Relaxed structures: amorphous La75Al25 oxynitride with 47% N

A learned potential made each cell by melting and quenching, and DFT then relaxed it at 0 K.

A cell of the glass, with its volume free (Al12La35N27O30), relaxed in r2SCAN+rVV10:
104
Lattice="12.0915 0 0 0 12.0915 0 0 0 12.0915" pbc="T T T"
O 0.094 4.931 0.366
La 5.866 9.64 0.483
O 4.032 1.009 0.572
Al 9.858 0.975 0.616
O 8.826 6.162 0.85
La 1.658 0.96 1.098
Al 11.113 10.711 1.064
O 3.37 4.423 1.21
O 3.862 8.894 1.233
La 4.196 6.58 1.347
Al 7.331 7.021 1.348
N 11.48 0.443 1.386
La 8.368 3.83 1.656
La 4.867 2.688 1.88
N 7.718 8.729 1.945
O 8.902 1.378 2.171
La 8.388 11.033 2.309
O 5.92 11.172 2.313
La 1.067 4.935 2.512
La 1.451 8.949 2.638
N 6.241 6.299 2.658
N 10.781 9.795 2.677
O 2.716 11.149 2.685
N 1.268 2.553 2.782
O 2.576 6.829 2.92
Al 4.412 11.578 3.145
O 6.65 3.159 3.276
La 11.213 1.727 3.433
La 9.639 7.83 3.435
O 11.784 6.802 3.523
O 9.377 3.808 3.78
O 4.256 1.111 3.88
La 6.052 8.694 3.918
Al 10.848 10.737 4.291
La 8.017 1.721 4.529
N 9.207 11.651 4.534
N 0.057 12.012 4.646
O 4.696 10.609 4.662
La 2.534 2.759 4.76
La 6.273 5.066 4.752
N 1.73 9.145 4.824
O 8.045 8.583 5.014
N 1.185 4.819 5.097
La 2.209 11.33 5.149
O 4.192 4.345 5.222
Al 11.968 6.187 5.215
La 2.823 6.772 5.325
Al 9.494 4.141 5.522
O 5.277 7.217 5.5
O 10.828 9.507 5.681
O 10.286 2.5 5.929
N 10.419 5.603 6.007
Al 0.467 9.113 6.188
La 8.431 10.462 6.434
O 7.361 0.714 6.544
N 7.904 3.937 6.453
La 5.243 11.991 6.519
N 0.461 7.319 6.654
O 1.581 2.017 6.753
La 11.477 0.387 6.899
La 0.021 3.961 7.198
N 0.89 10.491 7.403
N 3.459 6.478 7.633
La 10.233 7.376 7.562
La 3.755 4.224 7.725
La 5.502 7.62 7.745
N 6.184 10.152 7.742
Al 7.58 4.897 8.011
La 8.771 2.031 8.053
O 5.833 5.182 8.215
O 8.011 6.643 8.205
O 9.566 11.685 8.208
N 3.739 11.958 8.364
Al 2.305 10.699 8.561
N 11.402 2.135 8.717
La 1.748 7.244 8.79
O 1.585 4.459 8.872
Al 4.812 10.45 9.035
La 1.757 1.607 9.181
N 3.346 9.247 9.159
N 8.061 4.045 9.626
O 9.44 9.026 9.638
N 10.898 6.32 9.81
O 7.467 1.22 9.962
N 4.097 3.341 9.962
La 7.946 10.958 9.955
O 1.448 11.41 10.026
La 11.244 10.737 10.143
La 8.727 6.886 10.486
La 11.088 3.657 10.646
La 5.802 4.781 10.627
N 5.669 10.839 10.623
La 5.069 1.186 10.659
Al 7.915 2.673 10.931
O 1.157 2.419 11.241
La 2.252 4.478 11.196
N 1.995 7.11 11.366
La 2.513 9.512 11.445
N 9.488 2.546 11.85
O 6.335 7.136 11.897
La 11.815 7.145 11.867
N 6.485 3.071 12.086
N 0.148 9.67 12.065
N 9.498 11.296 12.064

A cell of the glass, with its volume free (Al11La35N26O30), relaxed in r2SCAN+rVV10:
102
Lattice="11.9841 0 0 0 11.9841 0 0 0 11.9841" pbc="T T T"
Al 8.945 1.205 0.135
Al 8.936 7.686 0.126
La 6.194 0.162 0.352
O 9.904 2.717 0.49
La 2.912 11.068 0.711
La 7.686 4.094 0.754
O 0.889 6.816 0.954
O 10.111 8.439 1.232
N 8.553 11.698 1.18
La 0.367 2.429 1.274
O 7.497 7.733 1.271
O 2.209 3.945 1.371
O 4.313 7.45 1.461
N 5.272 10.276 1.604
N 5.294 3.916 1.741
N 2.212 1.01 1.772
O 11.283 11.099 1.986
La 0.316 8.879 2.064
O 11.292 4.627 2.17
Al 4.203 8.96 2.506
Al 9.715 11.707 2.624
N 2.491 9.699 2.74
La 9.781 6.496 2.77
La 3.613 2.665 2.879
La 7.339 9.389 2.934
La 1.389 5.386 3.039
La 5.554 5.856 2.96
O 8.03 4.963 3.238
La 0.646 0.335 3.678
N 10.179 1.151 3.68
O 0.83 2.904 3.901
N 0.069 7.277 3.914
O 9.011 10.662 3.927
La 10.146 3.405 3.979
N 5.082 8.819 4.12
N 3.594 4.755 4.239
O 8.65 7.922 4.316
La 4.381 11.27 4.778
O 2.583 0.782 4.988
O 5.971 0.957 5.107
La 1.833 8.683 5.253
O 0.306 10.586 5.333
La 8.379 0.581 5.39
N 10.272 5.275 5.483
O 5.673 6.327 5.5
Al 11.724 6.381 5.568
La 10.148 9.262 5.592
Al 3.963 5.705 5.775
Al 5.115 8.066 5.769
La 8.111 6.125 5.893
La 2.084 3.003 5.971
O 0.964 5.14 6.172
N 9.154 2.382 6.642
La 5.561 2.788 6.581
N 3.51 7.355 6.616
O 3.239 10.379 6.593
N 0.066 7.81 6.692
O 5.884 9.168 6.915
O 9.03 10.911 7.047
O 3.862 4.522 7.109
La 1.439 11.664 7.147
O 8.98 7.814 7.448
O 3.681 1.666 7.487
La 10.978 3.921 7.518
N 0.592 1.968 7.673
N 7.391 4.764 7.727
Al 8.163 3.079 8.105
La 1.757 6.287 8.152
La 10.288 0.471 8.431
N 6.639 2.041 8.534
La 3.941 9.093 8.549
La 7.613 9.416 8.524
La 5.342 5.594 8.789
La 11.075 8.265 8.765
La 4.921 0.343 8.987
N 11.688 10.645 9.065
O 11.389 5.943 9.287
N 1.732 8.372 9.325
N 9.506 3.452 9.399
O 5.875 7.755 9.419
O 2.461 11.4 9.483
La 8.621 5.783 9.619
La 1.904 1.954 9.671
Al 1.256 10.102 9.941
O 3.176 5.688 10.134
Al 6.345 2.642 10.313
O 6.247 10.766 10.26
N 8.87 8.621 10.524
N 10.074 0.722 10.72
N 4.563 1.812 10.704
Al 10.469 2.57 10.699
N 6.248 4.503 10.684
N 0.293 3.041 10.897
O 3.838 9.334 11.025
La 2.588 7.512 11.545
La 11.551 5.341 11.646
La 5.959 8.693 11.629
La 10.384 10.51 11.62
N 7.377 1.994 11.68
O 0.965 9.892 11.712
La 4.045 4 11.756
N 9.285 5.879 11.943

A cell of the glass, with its volume free (Al12La35N27O30), relaxed in r2SCAN+rVV10:
104
Lattice="12.1596 0 0 0 12.1596 0 0 0 12.1596" pbc="T T T"
O 3.345 8.2 0.229
O 10.327 3.916 0.575
La 5.059 6.029 0.565
O 0.018 10.155 0.572
O 7.756 0.547 0.723
O 3.22 11.028 0.79
O 5.939 3.817 0.948
La 11.056 8.162 0.855
O 1.801 1.779 0.962
Al 4.737 11.969 1.053
O 0.402 6.388 1.178
N 8.72 9.836 1.266
La 9.626 1.773 1.509
N 3.111 4.956 1.616
Al 7.541 11.249 1.727
O 4.554 1.384 1.829
La 1.16 11.842 2.031
N 5.787 10.654 2.053
Al 1.529 5.595 2.309
La 7.526 7.829 2.347
La 3.755 9.151 2.295
N 5.281 7.244 2.553
O 11.027 0.271 2.673
La 10.623 4.993 2.737
La 6.403 2.604 2.79
O 9.892 7.358 2.8
La 2.64 2.793 2.999
N 0.637 4.215 3.206
La 9.804 10.472 3.462
N 7.873 11.905 3.501
O 1.866 6.776 3.642
N 2.198 10.353 3.646
N 9.405 3.101 3.712
Al 6.593 10.539 3.918
La 4.12 6.058 4.106
O 1.451 1.146 4.16
N 7.717 9.027 4.333
O 5.826 4.439 4.513
La 11.307 1.45 4.743
N 5.096 1.693 4.654
La 0.929 8.711 4.652
O 10.926 5.823 5.13
La 3.533 11.919 5.052
O 3.115 3.794 5.298
N 11.008 9.609 5.327
La 0.953 5.064 5.45
La 9.629 7.674 5.452
N 5.629 10.772 5.466
Al 4.809 3.237 5.552
La 7.002 0.793 5.703
La 9.416 4.011 6.009
O 11.742 3.324 6.124
Al 6.207 5.308 6.172
La 6.286 8.519 6.232
N 7.872 6.046 6.342
N 4.901 6.673 6.324
O 1.504 8.098 6.743
N 11.737 0.589 6.986
O 8.747 1.916 6.973
N 5.742 3.737 7.074
O 2.891 0.36 7.184
La 1.371 2.024 7.192
La 11.847 10.551 7.539
O 1.662 4.795 7.861
O 6.242 0.555 7.954
Al 8.163 6.579 8.071
N 9.935 7.055 8.259
La 3.449 8.195 8.284
La 0.12 6.914 8.383
La 7.593 10.868 8.589
La 4.136 4.732 8.719
N 7.42 8.283 8.699
N 9.793 10.33 8.747
La 10.408 1.535 8.808
La 7.161 2.807 8.801
La 4.286 0.334 9.063
O 9.471 3.595 9.154
Al 9.397 8.545 9.22
O 0.382 2.568 9.319
Al 1.093 4.199 9.436
O 7.464 5.635 9.446
N 3.934 10.168 9.441
O 5.075 2.795 9.821
N 1.578 8.082 9.788
O 0.198 11.248 9.849
N 4.681 6.756 9.945
O 8.177 0.752 10.017
Al 6.519 7.095 10.019
N 12.081 5.367 10.237
N 2.538 4.072 10.585
La 9.794 5.276 10.605
N 9.786 8.407 11.044
La 1.83 10.072 10.952
O 7.493 10.524 10.988
La 10.493 11.109 11.112
Al 7.098 0.152 11.292
La 5.108 9.54 11.336
N 5.278 0.126 11.438
La 2.019 6.361 11.437
O 10.931 1.184 11.771
N 6.866 7.732 11.796
Al 8.2 9.026 11.781
La 4.118 2.726 11.938
La 0.283 2.947 11.911

A cell of the glass, with its volume free (Al11La35N26O30), relaxed in r2SCAN+rVV10:
102
Lattice="11.964 0 0 0 11.964 0 0 0 11.964" pbc="T T T"
Al 4.32 8.459 0.025
La 5.968 3.125 0.191
N 3.23 7.03 0.319
N 0.202 7.177 0.298
O 7.422 1.067 0.603
La 7.31 8.183 0.707
La 3.537 11.746 0.811
La 9.411 2.771 1.121
N 4.251 4.308 1.365
N 11.26 10.173 1.492
O 1.263 2.72 1.595
O 10.496 4.843 1.591
N 5.212 8.728 1.602
La 8.779 11.188 1.588
La 1.446 8.902 1.696
La 0.105 0.416 1.824
La 0.784 5.031 2.109
N 7.429 3.341 2.212
N 9.086 8.56 2.349
N 2.104 11.187 2.633
O 4.702 0.825 2.728
La 4.576 6.443 2.799
O 9.851 1.134 2.855
La 3.321 2.738 2.964
O 6.925 10.886 3.019
Al 10.615 9.391 3.088
La 6.879 1.324 3.281
La 9.339 6.431 3.259
La 4.523 10.114 3.289
N 6.922 6.167 3.395
O 2.849 8.22 3.462
Al 7.068 4.337 3.684
O 2.568 4.941 3.813
O 0.095 8.713 3.97
O 11.713 5.642 4.144
N 9.903 10.47 4.439
O 5.825 3.343 4.648
La 7.731 9.624 4.731
La 1.711 6.92 4.935
O 8.344 4.314 5.064
La 1.385 10.553 5.073
La 10.009 0.662 5.202
O 4.607 6.398 5.233
O 3.153 2.051 5.321
N 9.146 7.366 5.561
N 4.873 10.192 5.575
N 7.547 0.619 5.702
La 4.961 0.482 5.981
La 3.912 4.327 6.024
La 6.793 6.412 5.973
La 10.451 5.244 6.188
La 10.493 8.952 6.494
N 11.934 11.772 6.494
La 7.375 2.991 6.827
N 2.066 9.035 6.839
Al 3.777 9.907 7.042
O 11.882 6.99 7.117
O 8.408 10.008 7.124
La 1.633 1.596 7.201
O 2.509 6.141 7.191
Al 7.984 11.757 7.348
O 11.873 3.67 7.35
N 5.738 4.567 7.564
N 3.262 11.706 7.564
Al 1.475 7.57 7.758
O 8.901 4.427 7.944
N 9.46 0.75 8.024
O 6.641 7.27 8.181
Al 11.184 11.922 8.21
N 3.206 3.081 8.594
O 4.431 9.274 8.56
N 6.58 11.745 8.561
La 1.393 4.78 8.752
La 4.365 6.98 8.938
Al 4.89 3.784 9.066
La 6.897 9.358 9.131
N 0.321 1.257 9.228
La 10.329 2.815 9.153
La 4.631 0.687 9.379
La 1.946 10.08 9.444
N 1.764 7.528 9.544
O 6.084 2.518 9.568
La 7.463 5.451 9.596
N 11.469 10.581 9.587
O 11.755 4.1 10.39
La 8.218 0.447 10.453
N 5.063 5.034 10.464
Al 11.758 0.18 10.663
O 8.746 7.141 10.805
O 5.608 8.135 10.798
O 8.71 3.886 10.977
La 1.742 2.554 11.134
O 2.139 4.987 11.141
Al 1.704 6.827 11.256
La 10.484 9.181 11.336
N 8.257 10.166 11.337
La 10.466 5.708 11.432
O 3.935 1.649 11.54
O 3.215 9.805 11.498
O 1.336 0.137 11.653
N 10.411 0.888 11.688
Al 3.808 5.307 11.839

A cell of the glass, with its volume free (Al12La35N27O30), relaxed in r2SCAN+rVV10:
104
Lattice="12.0875 0 0 0 12.0875 0 0 0 12.0875" pbc="T T T"
N 11.973 5.611 0.022
La 9.312 1.172 0.056
Al 4.751 8.441 0.128
N 2.876 8.636 0.128
La 3.711 2.088 0.285
La 6.098 4.681 0.308
La 2.531 6.258 0.345
N 2.255 0.418 0.533
La 7.938 8.002 0.472
N 11.316 0.173 0.628
La 0.253 3.267 0.637
O 8.379 10.559 0.749
N 5.1 6.764 0.894
N 10.268 7.65 1.333
N 5.482 9.764 1.332
O 10.002 3.061 1.435
La 10.618 10.04 1.414
Al 0.793 0.181 1.563
O 7.968 5.327 1.561
Al 11.629 6.43 1.67
La 3.143 10.419 1.704
O 5.707 2.978 1.954
O 2.299 3.824 1.971
O 1.137 6.957 2.326
O 0.761 10.696 2.432
O 8.429 0.923 2.553
O 0.659 1.551 2.718
La 8.03 3.18 2.824
O 7.599 8.378 2.892
La 7.433 10.789 2.883
O 11.115 5.475 3.068
La 5.276 7.793 3.088
Al 2.02 2.564 3.242
La 8.989 6.514 3.414
O 3.565 1.764 3.45
La 10.547 0.832 3.552
Al 4.977 2.783 3.57
N 9.85 10.687 3.642
N 3.119 9.026 3.769
La 2.435 5.524 3.893
La 0.839 8.815 3.89
O 4.657 4.433 4.121
O 6.246 2.232 4.718
N 1.5 3.505 4.722
O 9.038 4.178 4.68
O 6.644 6.489 4.766
O 6.21 10.192 5.008
La 11.504 4.458 5.089
Al 5.35 5.462 5.406
O 3.928 6.528 5.474
Al 10.271 10.598 5.466
O 0.797 6.452 5.704
O 10.723 0.26 5.826
O 9.386 6.863 5.814
La 3.982 9.772 5.85
N 11.701 9.515 5.933
La 7.508 8.364 6.065
Al 6.332 2.761 6.43
La 6.93 11.997 6.441
La 2.535 2.131 6.456
O 8.837 10.372 6.557
N 2.941 11.716 6.589
N 5.932 4.568 6.91
La 8.545 4.797 6.902
La 11.266 7.568 7.051
N 7.954 2.25 7.257
O 10.705 3.988 7.257
La 0.728 11.264 7.375
N 5.038 1.944 7.521
La 2.648 6.49 7.464
La 10.316 1.613 7.838
N 4.358 8.371 7.919
N 0.723 1.739 8.025
N 2.91 4.173 8.049
Al 4.698 3.689 8.075
N 6.245 10.92 8.333
N 7.382 7.949 8.356
Al 5.86 9.154 8.739
La 3.982 12.085 8.732
O 0.764 7.75 8.756
O 10.896 11.657 9.002
La 0.369 3.83 9.111
La 8.961 10.476 9.098
O 9.997 6.264 9.203
N 1.949 11.047 9.432
La 5.516 6.436 9.482
La 6.781 2.075 9.624
Al 8.577 7.293 9.597
N 5.104 3.991 9.936
La 2.74 8.864 9.866
Al 3.225 4.371 9.958
N 3.132 6.25 10.125
O 8.11 0.224 10.317
La 0.643 0.535 10.526
N 10.899 2.775 10.573
N 9.377 8.656 10.565
N 5.522 8.861 10.576
La 11.454 7.539 10.744
O 7.647 6.238 10.77
O 5.133 0.788 10.888
N 2.124 3.308 11.001
La 6.352 10.982 11.428
O 7.76 3.114 11.514
La 9.532 4.621 11.567

A cell of the glass, with its volume free (Al12La34N26O30), relaxed in r2SCAN+rVV10:
102
Lattice="12.0183 0 0 0 12.0183 0 0 0 12.0183" pbc="T T T"
La 11.515 4.289 0.131
N 3.91 11.514 0.09
La 8.468 1.957 0.235
La 4.514 9.304 0.317
La 7.935 7.37 0.469
La 5.52 4.425 0.681
N 1.069 6.296 0.745
O 3.944 2.475 0.822
N 9.825 5.662 0.994
O 6.751 9.3 1.022
La 10.97 11.068 0.956
Al 2.889 6.513 1.121
N 1.202 10.878 1.293
N 0.741 2.803 1.623
La 11.154 7.556 1.605
La 2.908 0.431 1.882
O 7.241 3.166 1.944
O 6.597 6.035 1.916
N 9.083 0.566 2.04
O 3.382 7.984 2.005
O 3.677 5.22 2.055
La 8.206 10.268 2.707
O 8.609 7.738 2.822
La 8.566 5.057 2.919
O 10.638 9.759 2.861
La 10.846 1.818 3.096
La 2.376 3.552 3.138
La 5.019 6.891 3.464
La 1.909 9.241 3.469
La 7.04 1.5 3.691
O 4.602 1.704 3.811
O 11.609 7.504 3.898
N 3.341 10.988 3.86
O 10.124 3.712 4.084
O 7.064 11.308 4.401
Al 10.942 9.107 4.512
Al 8.327 7.781 4.596
Al 3.531 0.537 4.773
O 3.498 8.016 4.907
O 5.023 5.133 4.964
O 6.593 7.922 4.996
N 1.592 4.654 5.082
N 10.17 0.887 5.17
N 2.13 1.738 5.154
O 8.784 6.148 5.156
La 11.559 5.783 5.401
N 9.329 9.084 5.395
N 0.368 9.81 5.401
La 0.277 0.093 5.629
La 4.934 9.896 5.614
O 7.056 2.646 5.834
La 4.653 2.981 5.841
Al 1.505 3.179 6.184
N 4.303 0.217 6.35
La 9.845 2.919 6.419
La 8.626 11.349 6.426
La 3.047 6.143 6.454
La 6.879 5.583 6.571
N 0.873 6.824 7.112
N 0.09 2.678 7.324
La 1.133 9.16 7.547
La 9.482 8.007 7.648
O 3.704 9.1 7.561
Al 7.277 2.314 7.729
N 2.764 3.418 7.678
O 6.56 11.025 7.687
Al 5.336 0.255 7.794
O 10.378 5.603 7.812
N 8.799 1.277 7.873
N 4.931 5.293 7.912
O 0.644 11.582 7.901
La 2.48 0.96 7.98
O 7.903 3.948 8.009
N 5.496 2.079 8.252
Al 11.878 6.235 8.547
O 7.659 6.817 8.488
Al 4.419 3.691 8.662
Al 1.074 3.444 8.768
N 9.358 10.006 8.831
Al 4.086 9.779 9.124
O 4.25 11.58 9.111
La 10.841 0.887 9.228
N 11.471 7.938 9.382
La 8.964 4.928 9.689
N 0.691 5.009 9.729
La 5.497 6.617 9.755
La 7.429 10.607 9.947
N 1.46 1.98 10.012
O 5.449 9.095 10.022
O 2.617 9.4 10.06
Al 10.594 9.449 10.182
O 4.473 3.708 10.42
La 1.638 7.178 10.621
O 10.021 2.957 10.705
N 11.393 11.084 10.689
La 4.999 1.208 10.931
La 1.712 11.388 10.919
N 7.17 0.61 11.082
O 7.103 5.506 11.103
La 2.381 3.543 11.517
N 3.829 6.644 11.527
O 9.879 8.944 11.854
